Relaxed structures from a DFT study of C in place of N at the 180° domain wall on (11-20) in wurtzite AlN

They can include metastable forms and reference structures, such as a clean host or a free molecule. Learned potentials proposed many of the starting structures, and made any amorphous part.

The defect with the wall at one place (Al120CN119, charge -1), relaxed in r2SCAN+rVV10:
240
Lattice="9.9454 0 0 0 10.7515 0 -0.0003 2.6871 23.3518" pbc="T T T"
N 2.799 2.967 0.819
Al 4.714 2.979 0.82
N 7.771 2.967 0.818
Al 9.686 2.98 0.821
N 0.314 4.743 0.823
Al 2.228 4.73 0.824
N 5.285 4.743 0.819
Al 7.2 4.731 0.821
N 2.8 8.344 0.819
N 7.771 8.344 0.819
Al 4.714 8.355 0.82
Al 9.686 8.356 0.822
N 0.313 10.119 0.819
Al 2.228 10.107 0.82
N 5.285 10.119 0.818
Al 7.2 10.107 0.82
N 2.809 0.276 2.349
Al 4.7 0.274 2.343
N 7.782 0.276 2.348
Al 9.673 0.274 2.343
N 0.323 2.06 2.349
Al 2.214 2.061 2.343
N 5.296 2.059 2.349
Al 7.186 2.062 2.343
Al 4.7 5.649 2.344
Al 9.673 5.65 2.345
N 7.782 5.651 2.35
N 0.323 7.435 2.349
Al 2.214 7.437 2.343
N 5.296 7.435 2.348
Al 7.186 7.437 2.343
N 2.81 5.651 2.351
N 2.805 2.958 3.897
Al 4.702 2.96 3.899
N 7.777 2.958 3.897
Al 9.675 2.961 3.898
N 0.318 4.752 3.899
Al 2.216 4.75 3.9
N 5.291 4.752 3.898
Al 7.189 4.75 3.899
N 2.805 8.334 3.896
Al 4.702 8.336 3.898
N 7.777 8.334 3.897
Al 9.675 8.336 3.897
N 0.318 10.129 3.896
Al 2.216 10.126 3.898
N 5.291 10.128 3.897
Al 7.189 10.126 3.898
N 0.323 2.06 5.446
N 5.296 2.059 5.447
N 2.81 5.651 5.447
N 7.782 5.651 5.447
N 0.323 7.435 5.442
N 5.296 7.435 5.445
N 2.81 11.027 5.445
N 7.782 11.027 5.446
Al 2.214 2.061 5.454
Al 7.186 2.062 5.454
Al 4.7 5.649 5.455
Al 9.673 5.649 5.455
Al 2.214 7.437 5.452
Al 7.186 7.437 5.453
Al 4.7 11.025 5.454
Al 9.673 11.026 5.452
N 2.8 2.967 6.977
Al 4.714 2.979 6.978
N 7.771 2.967 6.977
Al 9.686 2.98 6.976
N 0.313 4.743 6.976
Al 2.227 4.731 6.977
N 5.286 4.743 6.978
Al 7.201 4.731 6.979
N 2.801 8.343 6.973
N 7.769 8.344 6.975
Al 4.715 8.355 6.975
Al 9.684 8.356 6.971
N 0.314 10.119 6.973
Al 2.228 10.106 6.974
N 5.285 10.119 6.977
Al 7.199 10.108 6.977
Al 2.901 2.043 8.618
Al 7.874 2.043 8.62
N 4.816 2.054 8.608
N 9.789 2.056 8.604
Al 0.414 5.667 8.62
N 2.33 5.654 8.607
Al 5.387 5.666 8.62
N 7.302 5.654 8.609
Al 2.901 7.417 8.614
N 4.816 7.429 8.604
Al 7.875 7.418 8.619
N 9.789 7.429 8.593
Al 0.414 11.044 8.614
N 2.33 11.031 8.603
Al 5.387 11.042 8.62
N 7.301 11.032 8.606
Al 0.425 2.965 10.14
N 2.317 2.963 10.137
Al 5.399 2.961 10.142
N 7.289 2.963 10.139
Al 2.909 4.75 10.144
N 4.801 4.745 10.138
Al 7.887 4.75 10.146
N 9.776 4.747 10.137
Al 0.424 8.335 10.127
N 2.316 8.338 10.127
Al 5.399 8.333 10.141
N 7.287 8.337 10.135
Al 2.912 10.121 10.138
N 4.802 10.12 10.138
Al 7.885 10.121 10.14
N 9.775 10.123 10.126
Al 2.908 2.058 11.694
N 4.806 2.061 11.687
Al 7.881 2.058 11.698
N 9.777 2.059 11.677
N 2.313 5.642 11.69
Al 5.396 5.645 11.699
N 7.292 5.643 11.693
Al 0.41 5.651 11.711
Al 2.905 7.436 11.689
N 4.8 7.431 11.679
Al 7.88 7.442 11.708
N 9.774 7.443 11.653
Al 0.42 11.023 11.686
N 2.319 11.024 11.679
Al 5.395 11.019 11.698
N 7.289 11.02 11.686
Al 0.416 2.94 13.243
N 2.317 2.943 13.24
N 7.288 2.95 13.245
Al 5.393 2.955 13.247
Al 2.903 4.739 13.245
N 4.798 4.74 13.234
N 9.773 4.711 13.233
Al 0.421 8.332 13.241
N 2.34 8.348 13.212
N 7.246 8.337 13.232
Al 2.903 10.127 13.241
N 4.798 10.135 13.243
Al 7.878 10.11 13.245
N 9.773 10.147 13.218
Al 7.878 4.751 13.259
Al 5.362 8.329 13.25
N 9.776 2.047 14.798
Al 2.9 2.053 14.799
N 4.801 2.06 14.798
Al 7.88 2.053 14.799
Al 0.42 5.635 14.799
N 2.339 5.604 14.798
Al 5.362 5.647 14.799
N 7.245 5.628 14.798
Al 2.828 7.434 14.799
N 4.758 7.435 14.798
Al 7.889 7.434 14.799
C 9.797 7.434 14.798
Al 0.408 10.998 14.798
N 2.311 11.014 14.798
Al 5.393 11.018 14.798
N 7.289 11.015 14.798
Al 5.392 2.955 16.349
Al 7.878 4.75 16.337
Al 5.362 8.329 16.345
Al 0.416 2.94 16.353
N 2.317 2.942 16.357
N 7.287 2.949 16.352
Al 2.902 4.739 16.352
N 4.798 4.74 16.363
N 9.772 4.711 16.364
Al 0.42 8.332 16.355
N 2.339 8.348 16.385
N 7.245 8.337 16.364
Al 2.903 10.127 16.355
N 4.798 10.135 16.353
Al 7.878 10.109 16.351
N 9.772 10.147 16.378
N 4.805 2.06 17.909
Al 7.88 2.059 17.901
N 2.312 5.643 17.906
Al 5.394 5.644 17.9
N 7.291 5.644 17.904
Al 0.409 5.65 17.888
Al 2.903 7.437 17.909
N 4.798 7.43 17.916
Al 7.878 7.442 17.891
N 9.773 7.442 17.943
Al 0.418 11.023 17.912
N 2.318 11.024 17.916
Al 5.394 11.018 17.9
N 7.288 11.021 17.91
Al 2.907 12.81 17.905
N 9.775 12.81 17.919
Al 2.905 4.751 19.449
Al 7.883 4.751 19.446
Al 5.395 8.331 19.45
Al 0.421 2.963 19.452
N 2.32 2.958 19.462
Al 5.395 2.959 19.45
N 7.292 2.958 19.459
N 4.804 4.749 19.461
N 9.779 4.752 19.462
Al 0.42 8.334 19.464
N 2.319 8.333 19.473
N 7.29 8.333 19.463
Al 2.908 10.123 19.454
N 4.805 10.124 19.461
Al 7.88 10.123 19.451
N 9.778 10.127 19.472
Al 0.425 5.65 21.007
N 2.317 5.65 21.011
Al 5.399 5.648 21.007
N 7.289 5.649 21.008
Al 2.913 7.435 21.013
N 4.803 7.433 21.013
Al 7.885 7.436 21.008
N 9.775 7.434 21.024
Al 0.426 11.026 21.012
N 2.317 11.027 21.012
Al 5.399 11.023 21.007
N 7.289 11.027 21.01
Al 2.913 12.812 21.008
N 4.803 12.809 21.009
Al 7.886 12.812 21.006
N 9.776 12.812 21.012
Al 0.414 2.98 22.531
N 2.33 2.966 22.541
Al 5.387 2.978 22.529
N 7.302 2.967 22.54
Al 2.901 4.73 22.53
N 4.816 4.742 22.54
Al 7.874 4.731 22.529
N 9.789 4.742 22.542
N 2.33 8.342 22.546
N 7.301 8.343 22.542
Al 0.414 8.355 22.537
Al 5.387 8.354 22.531
Al 2.901 10.106 22.532
N 4.816 10.118 22.541
Al 7.873 10.106 22.53
N 9.789 10.119 22.544

The defect with the wall at one place (Al120CN119, charge -1), relaxed in r2SCAN+rVV10:
240
Lattice="9.9454 0 0 0 10.7515 0 -0.0003 2.6871 23.3518" pbc="T T T"
N 2.8 2.969 0.812
Al 4.714 2.978 0.826
N 7.77 2.968 0.809
Al 9.686 2.981 0.82
N 0.311 4.745 0.81
Al 2.227 4.732 0.826
N 5.285 4.743 0.813
Al 7.2 4.731 0.824
N 2.799 8.342 0.815
N 7.771 8.342 0.812
Al 4.714 8.355 0.826
Al 9.687 8.356 0.826
N 0.312 10.118 0.798
Al 2.226 10.107 0.824
N 5.285 10.118 0.809
Al 7.199 10.106 0.82
N 2.813 0.274 2.341
Al 4.701 0.27 2.347
N 7.784 0.275 2.332
Al 9.676 0.272 2.333
N 0.326 2.06 2.332
Al 2.216 2.058 2.346
N 5.298 2.057 2.344
Al 7.189 2.058 2.344
Al 4.702 5.649 2.348
N 2.812 5.651 2.345
N 7.784 5.651 2.343
Al 9.676 5.653 2.346
N 0.325 7.436 2.343
N 5.299 7.433 2.344
Al 7.191 7.438 2.35
Al 2.213 7.438 2.352
N 2.811 2.957 3.892
Al 4.706 2.956 3.904
N 7.781 2.961 3.885
Al 9.681 2.96 3.892
N 0.324 4.748 3.883
Al 2.22 4.747 3.904
N 5.295 4.749 3.893
Al 7.192 4.747 3.899
N 2.808 8.332 3.898
Al 4.705 8.333 3.905
N 7.788 8.331 3.896
Al 9.691 8.339 3.917
N 0.326 10.131 3.859
Al 2.221 10.13 3.914
N 5.301 10.119 3.885
Al 7.196 10.124 3.895
N 0.328 2.084 5.424
N 5.303 2.072 5.449
Al 7.198 2.064 5.447
N 7.784 5.631 5.446
Al 9.684 5.628 5.449
N 0.328 7.399 5.439
N 5.303 7.429 5.44
N 2.855 11.026 5.438
N 7.761 11.036 5.418
Al 9.68 11.02 5.447
Al 2.223 2.047 5.451
N 2.813 5.638 5.45
Al 4.708 5.644 5.453
Al 2.222 7.439 5.465
Al 7.198 7.427 5.45
Al 4.739 11.017 5.457
Al 9.692 2.935 7.004
N 2.811 2.951 7.004
Al 4.708 2.955 7.004
N 7.789 2.951 7.004
N 0.324 4.736 7.004
Al 2.22 4.741 7.004
N 5.3 4.748 7.004
Al 7.2 4.741 7.004
N 2.855 8.316 7.004
Al 4.739 8.335 7.004
N 7.761 8.293 7.004
Al 9.681 8.323 7.005
C 0.305 10.121 7.004
Al 2.212 10.123 7.005
N 5.342 10.123 7.004
Al 7.272 10.122 7.004
Al 2.222 7.439 8.543
Al 2.223 2.046 8.556
N 0.328 2.084 8.584
N 5.303 2.072 8.559
Al 7.198 2.064 8.561
N 2.813 5.638 8.558
Al 4.708 5.644 8.555
N 7.784 5.631 8.562
Al 9.684 5.628 8.559
N 0.328 7.399 8.57
N 5.303 7.429 8.569
Al 7.198 7.427 8.558
N 2.855 11.025 8.57
Al 4.739 11.017 8.551
N 7.761 11.036 8.591
Al 9.68 11.02 8.561
N 2.812 2.958 10.116
Al 4.707 2.955 10.106
N 7.782 2.961 10.122
Al 9.682 2.959 10.118
N 0.325 4.747 10.125
Al 2.221 4.747 10.107
N 5.296 4.748 10.115
Al 7.194 4.747 10.111
N 2.809 8.332 10.11
Al 4.707 8.332 10.106
N 7.789 8.331 10.112
Al 9.692 8.338 10.094
N 0.327 10.13 10.149
Al 2.222 10.13 10.097
N 5.302 10.118 10.123
Al 7.197 10.125 10.115
N 0.322 2.064 11.678
Al 2.22 2.059 11.657
N 5.295 2.061 11.667
Al 7.193 2.059 11.66
N 2.808 5.646 11.665
Al 4.705 5.647 11.656
N 7.78 5.647 11.668
Al 9.679 5.651 11.658
N 0.321 7.44 11.668
Al 2.217 7.44 11.652
N 5.296 7.437 11.667
Al 7.196 7.44 11.655
N 2.811 11.021 11.669
Al 4.705 11.019 11.656
N 7.781 11.022 11.679
Al 9.68 11.022 11.67
N 2.811 2.963 13.216
Al 4.701 2.96 13.213
N 7.783 2.963 13.219
Al 9.674 2.962 13.218
N 0.324 4.748 13.218
Al 2.215 4.749 13.212
N 5.297 4.746 13.215
Al 7.188 4.749 13.214
N 2.811 8.338 13.214
Al 4.701 8.336 13.213
N 7.784 8.338 13.217
Al 9.675 8.338 13.213
N 0.326 10.122 13.23
Al 2.215 10.124 13.213
N 5.297 10.121 13.219
Al 7.187 10.124 13.219
Al 2.227 2.043 14.736
Al 7.199 2.042 14.738
N 5.285 2.055 14.746
N 2.799 5.655 14.745
Al 4.713 5.667 14.735
N 7.771 5.655 14.747
Al 9.686 5.668 14.737
N 0.312 7.431 14.748
Al 2.227 7.419 14.734
N 5.285 7.43 14.746
Al 7.2 7.418 14.736
N 2.799 11.031 14.748
Al 4.713 11.042 14.737
Al 9.686 11.043 14.743
N 0.312 2.055 14.75
N 7.77 11.031 14.752
Al 0.415 2.98 16.379
N 2.33 2.968 16.376
Al 5.386 2.979 16.378
N 7.301 2.967 16.377
Al 2.901 4.731 16.377
N 4.816 4.743 16.375
Al 7.873 4.731 16.378
N 9.788 4.743 16.376
N 2.329 8.343 16.375
N 7.301 8.342 16.377
Al 0.415 8.355 16.378
Al 5.386 8.354 16.378
Al 2.901 10.107 16.379
N 4.816 10.118 16.377
Al 7.873 10.106 16.381
N 9.787 10.118 16.381
Al 2.914 2.061 17.901
Al 7.887 2.061 17.901
Al 0.428 5.649 17.9
Al 5.4 5.649 17.901
N 2.319 5.651 17.906
N 7.291 5.651 17.906
Al 2.914 7.437 17.901
N 4.805 7.435 17.907
Al 7.887 7.436 17.901
N 9.778 7.435 17.907
Al 0.428 11.025 17.903
N 2.319 11.027 17.907
Al 5.4 11.024 17.902
N 7.291 11.027 17.909
N 4.805 12.81 17.906
N 9.777 12.811 17.906
Al 0.426 2.96 19.455
N 2.323 2.958 19.454
Al 5.398 2.96 19.456
N 7.296 2.958 19.454
Al 7.885 4.75 19.456
Al 2.912 4.75 19.456
N 4.809 4.752 19.455
N 9.783 4.752 19.454
Al 0.425 8.336 19.456
N 2.323 8.334 19.455
Al 5.398 8.335 19.456
N 7.296 8.334 19.455
Al 2.912 10.126 19.457
N 4.809 10.127 19.456
Al 7.885 10.126 19.457
N 9.782 10.128 19.456
Al 0.428 5.65 21.01
Al 5.4 5.649 21.011
N 2.319 5.651 21.003
N 7.291 5.651 21.003
Al 2.914 7.437 21.012
N 4.805 7.435 21.004
Al 7.887 7.436 21.012
N 9.778 7.435 21.003
Al 0.427 11.025 21.012
N 2.318 11.027 21.005
Al 5.4 11.024 21.012
N 7.291 11.026 21.005
Al 2.914 12.812 21.011
N 4.805 12.81 21.003
Al 7.887 12.812 21.01
N 9.777 12.81 21
Al 0.416 2.98 22.529
N 2.331 2.968 22.533
Al 5.385 2.978 22.533
N 7.3 2.967 22.531
Al 2.901 4.731 22.534
N 4.816 4.743 22.535
Al 7.872 4.73 22.532
N 9.787 4.743 22.53
N 2.329 8.343 22.535
N 7.301 8.342 22.534
Al 0.414 8.355 22.534
Al 5.386 8.354 22.535
Al 2.9 10.107 22.536
N 4.815 10.118 22.535
Al 7.873 10.106 22.535
N 9.787 10.118 22.534

The defect with the wall at one place (Al120CN119, charge -1), relaxed in r2SCAN+rVV10:
240
Lattice="9.9454 0 0 0 10.7515 0 -0.0003 2.6871 23.3518" pbc="T T T"
N 2.797 2.968 0.814
Al 4.712 2.98 0.821
N 7.769 2.968 0.814
Al 9.684 2.981 0.82
N 0.31 4.744 0.814
Al 2.225 4.731 0.821
N 5.283 4.744 0.815
Al 7.198 4.731 0.821
N 2.797 8.343 0.815
N 7.769 8.343 0.815
Al 4.712 8.356 0.822
Al 9.684 8.356 0.821
N 0.31 10.119 0.816
Al 2.225 10.107 0.823
N 5.283 10.119 0.816
Al 7.198 10.107 0.822
N 2.807 0.276 2.347
Al 4.698 0.274 2.345
N 7.78 0.276 2.346
Al 9.671 0.274 2.345
N 0.321 2.06 2.341
Al 2.212 2.061 2.342
N 5.294 2.059 2.344
Al 7.184 2.062 2.343
Al 4.698 5.65 2.344
N 2.808 5.652 2.344
N 7.78 5.652 2.345
Al 9.671 5.651 2.342
N 0.321 7.436 2.345
Al 2.212 7.437 2.344
N 5.294 7.435 2.346
Al 7.184 7.438 2.344
N 2.803 2.959 3.89
Al 4.7 2.96 3.898
N 7.775 2.959 3.892
Al 9.673 2.961 3.893
N 0.316 4.754 3.89
Al 2.214 4.75 3.898
N 5.289 4.753 3.894
Al 7.187 4.751 3.899
N 2.803 8.334 3.894
Al 4.7 8.336 3.9
N 7.775 8.334 3.895
Al 9.673 8.337 3.899
N 0.317 10.128 3.894
Al 2.214 10.126 3.901
N 5.289 10.128 3.895
Al 7.187 10.127 3.901
N 0.322 2.059 5.43
Al 2.212 2.06 5.45
N 5.294 2.058 5.44
N 2.808 5.652 5.44
N 7.78 5.652 5.443
N 0.322 7.437 5.442
N 5.294 7.435 5.444
N 2.807 11.025 5.445
N 7.781 11.027 5.444
Al 7.185 2.062 5.454
Al 4.698 5.649 5.455
Al 9.671 5.651 5.451
Al 2.212 7.437 5.455
Al 7.185 7.438 5.456
Al 4.699 11.024 5.457
Al 9.672 11.027 5.456
N 2.801 2.965 6.965
Al 4.714 2.976 6.976
N 7.765 2.969 6.971
Al 9.682 2.979 6.963
N 0.314 4.742 6.963
Al 2.227 4.726 6.973
N 5.282 4.742 6.975
Al 7.197 4.73 6.978
N 2.8 8.345 6.974
N 7.769 8.343 6.976
Al 4.715 8.357 6.978
Al 9.684 8.358 6.976
N 0.309 10.12 6.975
Al 2.22 10.108 6.981
N 5.289 10.118 6.975
Al 7.204 10.109 6.982
Al 2.897 2.039 8.611
N 4.809 2.047 8.598
Al 7.879 2.048 8.628
N 9.793 2.058 8.57
Al 0.413 5.667 8.607
N 2.331 5.655 8.597
Al 5.386 5.665 8.62
N 7.297 5.655 8.606
Al 2.901 7.415 8.614
N 4.816 7.429 8.605
Al 7.875 7.415 8.619
N 9.788 7.426 8.595
Al 0.404 11.044 8.632
N 2.323 11.025 8.61
Al 5.39 11.042 8.621
N 7.305 11.03 8.611
Al 0.428 2.957 10.135
N 2.339 2.975 10.111
Al 5.37 2.955 10.143
N 7.247 2.965 10.128
Al 2.91 4.748 10.134
Al 7.885 4.732 10.138
N 4.798 4.755 10.142
N 9.772 4.766 10.116
Al 0.424 8.319 10.137
N 2.317 8.322 10.139
Al 5.4 8.334 10.14
N 7.288 8.33 10.142
Al 2.91 10.112 10.139
N 4.798 10.113 10.132
N 9.772 10.083 10.13
Al 7.885 10.125 10.152
Al 2.832 2.057 11.696
N 4.762 2.06 11.694
Al 7.892 2.058 11.697
C 9.799 2.058 11.693
Al 0.411 5.622 11.695
N 2.314 5.638 11.693
Al 5.396 5.643 11.696
N 7.292 5.638 11.694
Al 2.903 7.428 11.696
N 4.803 7.436 11.694
Al 7.883 7.428 11.696
N 9.779 7.423 11.694
Al 0.423 11.011 11.697
N 2.343 10.979 11.694
Al 5.364 11.023 11.697
N 7.248 11.003 11.694
Al 5.363 2.953 13.241
Al 7.879 4.734 13.246
N 4.799 4.759 13.249
Al 0.418 8.315 13.249
Al 5.394 8.331 13.245
N 7.289 8.325 13.248
Al 2.904 10.114 13.248
Al 7.88 10.126 13.234
Al 0.421 2.955 13.251
N 2.341 2.972 13.281
N 7.247 2.961 13.26
Al 2.904 4.751 13.251
N 9.774 4.771 13.274
N 2.318 8.318 13.253
N 4.799 10.116 13.259
N 9.774 10.086 13.261
Al 2.904 2.06 14.805
N 4.799 2.054 14.813
Al 7.879 2.066 14.787
N 9.774 2.066 14.839
Al 0.42 5.647 14.808
N 2.319 5.648 14.812
Al 5.395 5.643 14.796
N 7.289 5.645 14.806
Al 2.908 7.434 14.801
N 4.806 7.436 14.805
Al 7.881 7.434 14.796
N 9.777 7.434 14.815
Al 0.41 11.026 14.784
N 2.313 11.018 14.803
Al 5.395 11.02 14.796
N 7.292 11.019 14.8
Al 5.395 2.955 16.348
Al 7.88 4.747 16.348
Al 0.421 8.338 16.35
Al 5.395 8.334 16.348
Al 2.905 10.127 16.346
Al 7.883 10.127 16.344
Al 0.42 2.957 16.362
N 2.319 2.958 16.368
N 7.29 2.957 16.359
Al 2.908 4.747 16.351
N 4.805 4.748 16.356
N 9.778 4.751 16.368
N 2.32 8.335 16.358
N 7.292 8.334 16.355
N 4.804 10.124 16.357
N 9.779 10.127 16.358
Al 2.909 2.062 17.906
N 4.807 2.061 17.91
Al 7.882 2.063 17.901
N 9.778 2.062 17.922
Al 0.422 5.648 17.906
N 2.321 5.647 17.91
Al 5.395 5.645 17.9
N 7.293 5.647 17.908
Al 2.909 7.439 17.902
N 4.807 7.437 17.907
Al 7.882 7.439 17.9
N 9.78 7.44 17.91
Al 0.421 11.023 17.9
N 2.32 11.022 17.908
Al 5.395 11.021 17.9
N 7.293 11.021 17.906
Al 7.883 10.126 19.45
Al 0.424 2.96 19.458
N 2.322 2.958 19.464
Al 5.397 2.958 19.452
N 7.294 2.958 19.46
Al 2.91 4.75 19.453
Al 7.883 4.75 19.451
N 4.808 4.751 19.459
N 9.78 4.752 19.463
Al 0.424 8.336 19.452
N 2.321 8.334 19.459
Al 5.396 8.334 19.451
N 7.294 8.334 19.458
Al 2.91 10.126 19.451
N 4.808 10.126 19.459
N 9.78 10.127 19.46
Al 0.427 5.65 21.01
Al 5.399 5.649 21.008
N 2.317 5.651 21.008
N 7.29 5.651 21.007
Al 2.913 7.436 21.009
N 4.804 7.435 21.006
Al 7.886 7.436 21.008
N 9.776 7.435 21.007
Al 0.426 11.025 21.009
N 2.317 11.026 21.007
Al 5.4 11.024 21.008
N 7.29 11.026 21.006
Al 2.913 12.812 21.011
N 4.804 12.81 21.008
Al 7.886 12.812 21.009
N 9.776 12.81 21.012
Al 0.413 2.98 22.534
N 2.328 2.967 22.54
Al 5.386 2.979 22.532
N 7.301 2.967 22.538
Al 2.9 4.73 22.531
N 4.815 4.743 22.537
Al 7.872 4.73 22.53
N 9.787 4.743 22.538
N 2.328 8.343 22.537
N 7.301 8.343 22.537
Al 0.413 8.356 22.531
Al 5.386 8.355 22.53
Al 2.9 10.106 22.531
N 4.815 10.119 22.538
Al 7.872 10.106 22.531
N 9.787 10.119 22.538

The defect with the wall at one place (Al120CN119, charge -1), relaxed in r2SCAN+rVV10:
240
Lattice="9.9454 0 0 0 10.7515 0 -0.0003 2.6871 23.3518" pbc="T T T"
N 2.796 2.968 0.813
Al 4.711 2.98 0.821
N 7.768 2.968 0.815
Al 9.683 2.981 0.82
N 0.309 4.744 0.814
Al 2.224 4.731 0.82
N 5.282 4.744 0.814
Al 7.197 4.731 0.821
N 2.796 8.343 0.815
N 7.768 8.343 0.815
Al 4.711 8.356 0.821
Al 9.683 8.356 0.821
N 0.309 10.12 0.816
Al 2.224 10.107 0.822
N 5.282 10.119 0.816
Al 7.197 10.107 0.823
N 2.806 0.275 2.346
Al 4.697 0.274 2.344
N 7.778 0.276 2.347
Al 9.669 0.275 2.344
N 0.319 2.06 2.342
Al 2.21 2.061 2.341
N 5.292 2.059 2.344
Al 7.183 2.061 2.344
Al 4.696 5.65 2.343
N 2.806 5.652 2.344
N 7.778 5.652 2.345
Al 9.669 5.651 2.341
N 0.319 7.436 2.345
Al 2.21 7.437 2.343
N 5.292 7.436 2.346
Al 7.183 7.437 2.344
N 2.802 2.959 3.888
Al 4.699 2.959 3.9
N 7.773 2.96 3.893
Al 9.671 2.961 3.896
N 0.315 4.753 3.889
Al 2.213 4.751 3.899
N 5.287 4.752 3.893
Al 7.185 4.752 3.901
N 2.802 8.335 3.893
Al 4.699 8.335 3.902
N 7.774 8.335 3.895
Al 9.672 8.337 3.901
N 0.315 10.128 3.894
Al 2.212 10.127 3.901
N 5.288 10.127 3.894
Al 7.186 10.127 3.904
N 0.314 2.064 5.433
Al 2.211 2.063 5.443
N 5.29 2.062 5.442
N 2.802 5.648 5.442
Al 4.699 5.647 5.45
N 7.774 5.647 5.445
Al 9.672 5.649 5.446
N 0.314 7.441 5.444
Al 2.212 7.439 5.448
N 5.288 7.439 5.446
N 2.802 11.022 5.445
N 7.774 11.023 5.448
Al 7.187 2.063 5.452
Al 7.186 7.44 5.452
Al 4.7 11.023 5.451
Al 9.672 11.024 5.452
N 2.811 2.964 6.978
Al 4.697 2.96 7.003
N 7.776 2.961 6.997
Al 9.671 2.959 6.999
N 0.319 4.747 6.984
Al 2.21 4.745 7.002
N 5.293 4.746 6.993
Al 7.183 4.747 7.008
N 2.807 8.338 6.991
Al 4.698 8.338 7.007
N 7.778 8.34 6.997
Al 9.669 8.341 7.007
N 0.316 10.125 6.996
Al 2.205 10.124 7.006
N 5.295 10.122 6.994
Al 7.188 10.13 7.016
Al 2.233 2.042 8.515
N 5.267 2.049 8.521
Al 7.185 2.049 8.543
N 0.331 2.055 8.492
N 2.8 5.654 8.518
Al 4.714 5.666 8.529
N 7.765 5.654 8.524
Al 9.681 5.668 8.518
N 0.314 7.426 8.515
Al 2.225 7.413 8.521
N 5.283 7.431 8.527
Al 7.199 7.417 8.531
N 2.794 11.022 8.525
Al 4.706 11.037 8.528
N 7.77 11.037 8.536
Al 9.691 11.049 8.545
N 2.367 2.972 10.125
N 9.794 4.76 10.135
N 9.786 10.078 10.149
Al 0.424 2.975 10.162
Al 5.345 2.975 10.174
N 7.245 2.978 10.161
Al 2.897 4.732 10.164
Al 7.878 4.714 10.169
N 4.808 4.755 10.162
Al 0.412 8.332 10.167
N 2.33 8.322 10.157
N 7.299 8.335 10.164
Al 5.387 8.352 10.172
Al 2.896 10.09 10.166
N 4.808 10.108 10.153
Al 7.874 10.108 10.181
Al 2.84 2.053 11.693
N 4.759 2.054 11.699
Al 7.894 2.058 11.689
C 9.795 2.053 11.694
Al 0.417 5.624 11.694
N 2.312 5.641 11.697
Al 5.403 5.645 11.691
N 7.293 5.644 11.696
Al 2.909 7.425 11.692
N 4.802 7.432 11.698
Al 7.888 7.428 11.692
N 9.777 7.419 11.697
Al 0.427 11.012 11.689
N 2.338 10.982 11.695
Al 5.37 11.025 11.691
N 7.247 11.009 11.696
Al 0.422 2.955 13.249
Al 5.367 2.953 13.244
Al 7.881 4.733 13.249
N 4.802 4.76 13.249
Al 5.396 8.332 13.248
N 7.291 8.325 13.248
Al 2.906 10.113 13.249
Al 7.882 10.127 13.236
N 2.342 2.97 13.278
N 7.249 2.961 13.261
Al 2.907 4.749 13.253
N 9.776 4.771 13.274
Al 0.42 8.316 13.251
N 2.32 8.317 13.252
N 4.801 10.117 13.258
N 9.776 10.087 13.259
Al 2.905 2.061 14.804
N 4.8 2.054 14.813
Al 7.881 2.067 14.786
N 9.775 2.066 14.838
Al 0.421 5.646 14.808
N 2.321 5.648 14.813
Al 5.396 5.643 14.796
N 7.29 5.646 14.806
Al 2.909 7.434 14.801
N 4.807 7.436 14.806
Al 7.882 7.435 14.796
N 9.778 7.434 14.816
Al 0.411 11.025 14.783
N 2.314 11.018 14.802
Al 5.396 11.02 14.795
N 7.293 11.02 14.8
Al 5.396 2.955 16.348
Al 7.881 4.747 16.349
Al 0.422 8.338 16.35
Al 5.396 8.334 16.348
Al 2.906 10.127 16.346
Al 7.884 10.128 16.344
Al 0.421 2.957 16.361
N 2.32 2.958 16.368
N 7.291 2.957 16.359
Al 2.909 4.747 16.352
N 4.806 4.748 16.357
N 9.779 4.751 16.368
N 2.321 8.335 16.358
N 7.293 8.335 16.355
N 4.805 10.124 16.357
N 9.78 10.127 16.358
Al 2.91 2.062 17.906
N 4.807 2.061 17.911
Al 7.882 2.063 17.901
N 9.779 2.062 17.921
Al 0.423 5.648 17.906
N 2.322 5.647 17.91
Al 5.396 5.645 17.9
N 7.293 5.647 17.908
Al 2.909 7.439 17.902
N 4.808 7.437 17.907
Al 7.882 7.439 17.9
N 9.78 7.439 17.91
Al 0.422 11.023 17.9
N 2.321 11.022 17.908
Al 5.396 11.021 17.9
N 7.293 11.022 17.906
Al 7.883 10.126 19.45
Al 0.424 2.96 19.458
N 2.322 2.958 19.464
Al 5.397 2.958 19.452
N 7.294 2.958 19.461
Al 2.91 4.75 19.453
Al 7.883 4.75 19.452
N 4.808 4.751 19.459
N 9.781 4.752 19.463
Al 0.424 8.336 19.452
N 2.322 8.334 19.459
Al 5.397 8.335 19.451
N 7.294 8.334 19.458
Al 2.91 10.126 19.451
N 4.808 10.126 19.459
N 9.781 10.127 19.46
Al 0.426 5.65 21.01
Al 5.399 5.649 21.008
N 2.317 5.651 21.008
N 7.29 5.651 21.007
Al 2.913 7.436 21.009
N 4.804 7.435 21.006
Al 7.885 7.436 21.008
N 9.776 7.435 21.007
Al 0.426 11.025 21.009
N 2.317 11.026 21.007
Al 5.399 11.024 21.008
N 7.29 11.026 21.006
Al 2.913 12.812 21.011
N 4.804 12.81 21.008
Al 7.886 12.812 21.01
N 9.776 12.81 21.012
Al 0.412 2.98 22.534
N 2.328 2.967 22.539
Al 5.386 2.979 22.532
N 7.3 2.967 22.539
Al 2.899 4.73 22.531
N 4.814 4.743 22.537
Al 7.871 4.73 22.531
N 9.786 4.743 22.538
N 2.328 8.343 22.537
N 7.3 8.342 22.537
Al 0.412 8.356 22.531
Al 5.385 8.355 22.53
Al 2.899 10.106 22.531
N 4.814 10.119 22.538
Al 7.871 10.106 22.531
N 9.786 10.119 22.538
